Relaxed structures from a DFT study of cyclo[C(CHCH2)CHCHCHCHCH] adsorbed on Mo(321)

They can include metastable forms and reference structures, such as a clean host or a free molecule. Learned potentials proposed many of the starting structures, and made any amorphous part.

A slab (C8H8Mo66), relaxed in rev-vdW-DF2 with the first 30 atoms held:
82
Lattice="9.9571 0 0 -1.9914 11.1768 0 0 0 25" pbc="T T F"
Mo 0 0 6
Mo 7.966 1.863 6
Mo 5.974 3.726 6
Mo 3.983 5.588 6
Mo 1.991 7.451 6
Mo 0 9.314 6
Mo 2.987 0.532 6.841
Mo 0.996 2.395 6.841
Mo 8.961 4.258 6.841
Mo 6.97 6.121 6.841
Mo 4.978 7.983 6.841
Mo 2.987 9.846 6.841
Mo 5.974 1.065 7.683
Mo 3.983 2.927 7.683
Mo 1.991 4.79 7.683
Mo 0 6.653 7.683
Mo 7.966 8.516 7.683
Mo 5.974 10.379 7.683
Mo 8.961 1.597 8.525
Mo 6.97 3.46 8.525
Mo 4.978 5.322 8.525
Mo 2.987 7.185 8.525
Mo 0.996 9.048 8.525
Mo -0.996 10.911 8.525
Mo 3.983 0.266 9.366
Mo 1.991 2.129 9.366
Mo 0 3.992 9.366
Mo 7.966 5.854 9.366
Mo 5.974 7.717 9.366
Mo 3.983 9.58 9.366
Mo 6.994 0.802 10.196
Mo 4.995 2.656 10.213
Mo 3.009 4.527 10.222
Mo 1.021 6.391 10.223
Mo -0.977 8.243 10.23
Mo 6.99 10.103 10.217
Mo 2.017 8.763 11.04
Mo 0.032 10.613 11.039
Mo 0.049 1.302 11.068
Mo 8.009 3.168 11.06
Mo 6.003 5.04 11.065
Mo 4.012 6.911 11.095
Mo 3.005 1.851 11.886
Mo 1.042 3.715 11.897
Mo -0.956 5.561 11.904
Mo 7.003 7.436 11.918
Mo 5.001 9.318 11.882
Mo 2.998 11.16 11.864
Mo 8.023 0.509 12.747
Mo 5.986 2.362 12.757
Mo 4.011 4.226 12.782
Mo 2.02 6.127 12.786
Mo 0.021 7.945 12.762
Mo 8.026 9.824 12.775
Mo 0.998 1.108 13.466
Mo 8.924 2.933 13.488
Mo 6.952 4.767 13.459
Mo 4.99 6.629 13.523
Mo 1.072 10.402 13.532
Mo 2.953 8.553 13.6
Mo 1.979 3.422 14.231
Mo -0.031 5.277 14.22
Mo 7.923 7.107 14.248
Mo 4.082 11.027 14.241
Mo 3.915 1.555 14.317
Mo 5.993 9.027 14.258
C 1.673 9.288 15.619
H 4.958 6.645 15.83
C 2.936 8.594 15.839
H 0.777 8.693 15.812
C 1.526 10.744 15.848
C 5.777 7.405 15.88
C 4.745 0.309 16.206
H 2.878 7.559 16.192
C 4.131 9.362 16.189
H 6.644 6.94 16.393
C 5.421 8.736 16.372
C 3.992 10.776 16.441
H 0.601 11.03 16.359
H 4.63 1.256 16.759
H 6.818 0.129 16.911
H 6.156 9.27 16.985

A slab (C8H8Mo66), relaxed in rev-vdW-DF2 with the first 30 atoms held:
82
Lattice="9.9571 0 0 -1.9914 11.1768 0 0 0 25" pbc="T T F"
Mo 0 0 6
Mo 7.966 1.863 6
Mo 5.974 3.726 6
Mo 3.983 5.588 6
Mo 1.991 7.451 6
Mo 0 9.314 6
Mo 2.987 0.532 6.841
Mo 0.996 2.395 6.841
Mo 8.961 4.258 6.841
Mo 6.97 6.121 6.841
Mo 4.978 7.983 6.841
Mo 2.987 9.846 6.841
Mo 5.974 1.065 7.683
Mo 3.983 2.927 7.683
Mo 1.991 4.79 7.683
Mo 0 6.653 7.683
Mo 7.966 8.516 7.683
Mo 5.974 10.379 7.683
Mo 8.961 1.597 8.525
Mo 6.97 3.46 8.525
Mo 4.978 5.322 8.525
Mo 2.987 7.185 8.525
Mo 0.996 9.048 8.525
Mo -0.996 10.911 8.525
Mo 3.983 0.266 9.366
Mo 1.991 2.129 9.366
Mo 0 3.992 9.366
Mo 7.966 5.854 9.366
Mo 5.974 7.717 9.366
Mo 3.983 9.58 9.366
Mo 6.995 0.791 10.225
Mo 5.003 2.658 10.232
Mo 3.012 4.52 10.215
Mo 1.016 6.387 10.208
Mo -0.98 8.244 10.204
Mo 6.981 10.118 10.224
Mo 7.996 3.171 11.044
Mo 6.007 5.031 11.045
Mo 0.03 1.315 11.076
Mo 4.035 6.892 11.078
Mo 2.033 8.754 11.068
Mo 0.036 10.619 11.06
Mo 3.014 1.847 11.911
Mo 1.047 3.734 11.907
Mo -0.979 5.576 11.862
Mo 6.99 7.423 11.9
Mo 5.019 9.305 11.916
Mo 3.012 11.15 11.888
Mo 5.981 2.373 12.739
Mo 7.985 0.532 12.85
Mo 4.027 4.253 12.778
Mo 2.035 6.105 12.777
Mo 0.015 7.938 12.77
Mo 8.005 9.779 12.75
Mo 0.984 1.01 13.485
Mo 8.99 2.95 13.516
Mo 7.011 4.807 13.525
Mo 4.996 6.683 13.491
Mo 2.963 8.532 13.488
Mo 0.951 10.376 13.488
Mo 3.936 1.562 14.228
Mo 2.013 3.431 14.231
Mo 6.011 9.036 14.236
Mo 3.836 10.886 14.235
Mo 0.027 5.352 14.279
Mo 7.982 7.196 14.295
C 7.925 0.168 15.224
C 8.946 1.285 15.159
H 0.003 0.914 15.48
H 6.514 2.683 15.601
C 8.701 2.652 15.649
C 7.408 3.313 15.574
H 6.433 10.477 15.767
H 7.084 0.487 15.9
C -0.098 3.505 15.945
C 7.236 4.71 15.87
C 8.422 5.526 16.185
H 0.818 2.973 16.282
H 6.274 5.02 16.284
C -0.274 4.853 16.412
H 8.252 6.438 16.778
H 0.509 5.322 17.014

A slab (C8H8Mo66), relaxed in rev-vdW-DF2 with the first 30 atoms held:
82
Lattice="9.9571 0 0 -1.9914 11.1768 0 0 0 25" pbc="T T F"
Mo 0 0 6
Mo 7.966 1.863 6
Mo 5.974 3.726 6
Mo 3.983 5.588 6
Mo 1.991 7.451 6
Mo 0 9.314 6
Mo 2.987 0.532 6.841
Mo 0.996 2.395 6.841
Mo 8.961 4.258 6.841
Mo 6.97 6.121 6.841
Mo 4.978 7.983 6.841
Mo 2.987 9.846 6.841
Mo 5.974 1.065 7.683
Mo 3.983 2.927 7.683
Mo 1.991 4.79 7.683
Mo 0 6.653 7.683
Mo 7.966 8.516 7.683
Mo 5.974 10.379 7.683
Mo 8.961 1.597 8.525
Mo 6.97 3.46 8.525
Mo 4.978 5.322 8.525
Mo 2.987 7.185 8.525
Mo 0.996 9.048 8.525
Mo -0.996 10.911 8.525
Mo 3.983 0.266 9.366
Mo 1.991 2.129 9.366
Mo 0 3.992 9.366
Mo 7.966 5.854 9.366
Mo 5.974 7.717 9.366
Mo 3.983 9.58 9.366
Mo 6.985 0.794 10.223
Mo 4.997 2.651 10.226
Mo 3.007 4.52 10.224
Mo 1.015 6.391 10.21
Mo -0.976 8.255 10.214
Mo 6.994 10.113 10.22
Mo 0.038 1.303 11.068
Mo 8.001 3.168 11.064
Mo 6.006 5.03 11.06
Mo 4.019 6.894 11.063
Mo 2.033 8.762 11.069
Mo 0.045 10.624 11.072
Mo 4.989 0.012 11.94
Mo 2.997 1.877 11.901
Mo 0.997 3.742 11.873
Mo -0.986 5.591 11.867
Mo 7.001 7.439 11.897
Mo 5.016 9.293 11.894
Mo 7.974 0.508 12.788
Mo 5.994 2.396 12.769
Mo 3.992 4.209 12.759
Mo 2.002 6.083 12.771
Mo 0.013 7.959 12.76
Mo 7.979 9.829 12.776
Mo 0.993 1.092 13.446
Mo 8.956 2.974 13.441
Mo 6.963 4.83 13.461
Mo 4.95 6.672 13.47
Mo 2.967 8.52 13.472
Mo 0.959 10.384 13.46
Mo 7.956 7.148 14.23
Mo 5.951 9.005 14.236
Mo 4.007 10.836 14.239
Mo 1.877 3.451 14.318
Mo -0.009 5.333 14.295
Mo 3.964 1.619 14.455
H 6.126 3.065 16.098
C 5.211 2.485 16.219
C 5.279 1.051 16.272
C 3.966 3.148 16.316
H 3.954 4.239 16.285
C 1.167 4.454 16.256
H 6.268 0.557 16.383
C 4.077 0.315 16.51
C 2.838 0.973 16.512
C 2.728 2.421 16.477
C 1.431 3.035 16.476
H 1.92 0.388 16.612
H 0.144 4.742 16.588
H 1.906 5.186 16.607
H 2.125 10.407 16.629
H 0.586 2.372 16.672

A slab (C8H8Mo66), relaxed in rev-vdW-DF2 with the first 30 atoms held:
82
Lattice="9.9571 0 0 -1.9914 11.1768 0 0 0 25" pbc="T T F"
Mo 0 0 6
Mo 7.966 1.863 6
Mo 5.974 3.726 6
Mo 3.983 5.588 6
Mo 1.991 7.451 6
Mo 0 9.314 6
Mo 2.987 0.532 6.841
Mo 0.996 2.395 6.841
Mo 8.961 4.258 6.841
Mo 6.97 6.121 6.841
Mo 4.978 7.983 6.841
Mo 2.987 9.846 6.841
Mo 5.974 1.065 7.683
Mo 3.983 2.927 7.683
Mo 1.991 4.79 7.683
Mo 0 6.653 7.683
Mo 7.966 8.516 7.683
Mo 5.974 10.379 7.683
Mo 8.961 1.597 8.525
Mo 6.97 3.46 8.525
Mo 4.978 5.322 8.525
Mo 2.987 7.185 8.525
Mo 0.996 9.048 8.525
Mo -0.996 10.911 8.525
Mo 3.983 0.266 9.366
Mo 1.991 2.129 9.366
Mo 0 3.992 9.366
Mo 7.966 5.854 9.366
Mo 5.974 7.717 9.366
Mo 3.983 9.58 9.366
Mo 6.999 0.79 10.216
Mo 5.005 2.652 10.203
Mo 3.008 4.524 10.206
Mo 1.018 6.384 10.209
Mo -0.978 8.25 10.243
Mo 6.995 10.097 10.222
Mo 0.024 10.612 11.037
Mo 0.047 1.286 11.082
Mo 8.002 3.165 11.066
Mo 6.014 5.029 11.059
Mo 4.013 6.922 11.082
Mo 2.032 8.771 11.073
Mo 3.017 1.835 11.902
Mo 1.036 3.702 11.885
Mo -0.967 5.537 11.898
Mo 7 7.425 11.909
Mo 5.036 9.322 11.906
Mo 3.029 11.162 11.878
Mo 4.026 4.25 12.743
Mo 0.056 7.906 12.714
Mo 8.006 0.524 12.776
Mo 5.996 2.36 12.769
Mo 2.023 6.087 12.759
Mo 8.006 9.824 12.877
Mo 1.008 1.131 13.509
Mo 8.926 2.947 13.494
Mo 6.932 4.766 13.502
Mo 4.987 6.667 13.47
Mo 0.996 10.371 13.522
Mo 2.984 8.475 13.649
Mo 3.918 1.712 14.233
Mo 1.978 3.456 14.228
Mo -0.067 5.246 14.236
Mo 7.978 7.094 14.215
Mo 5.897 9.044 14.258
Mo 3.947 10.881 14.26
C -0.779 10.405 15.144
C 8.049 9.393 15.213
H 0.354 7.877 15.384
C 1.078 8.699 15.452
H 0.893 0.228 15.553
C 0.576 10.038 15.617
C 2.422 8.313 15.812
H 8.404 8.49 15.802
C 1.587 11.07 15.831
H 7.244 9.843 15.857
H 2.599 7.287 16.142
H 3.179 0.868 16.203
C 3.361 9.351 16.185
C 2.932 10.714 16.288
H 4.259 9.041 16.728
H 5.449 0.216 16.965
